Relaxed crystal structures

TaBe (Cmcm), relaxed in PBEsol:
{"group": "Cmcm", "cell": {"a": 3.343, "b": 9.09, "c": 3.378}, "sites": [["Ta", "4c", 0, 0.1504, 0.25], ["Be", "4c", 0, 0.4337, 0.25]]}

Ta5Pd2 (I4/mmm), relaxed in r2SCAN:
{"group": "I4/mmm", "cell": {"a": 3.286, "c": 22.146}, "sites": [["Ta", "2a", 0, 0, 0], ["Ta", "4e", 0, 0, 0.1506], ["Ta", "4e", 0, 0, 0.4257], ["Pd", "4e", 0, 0, 0.2862]]}

Pd (Im-3m), no spin, relaxed in r2SCAN:
{"group": "Im-3m", "cell": {"a": 3.11}, "sites": [["Pd", "2a", 0, 0, 0]]}
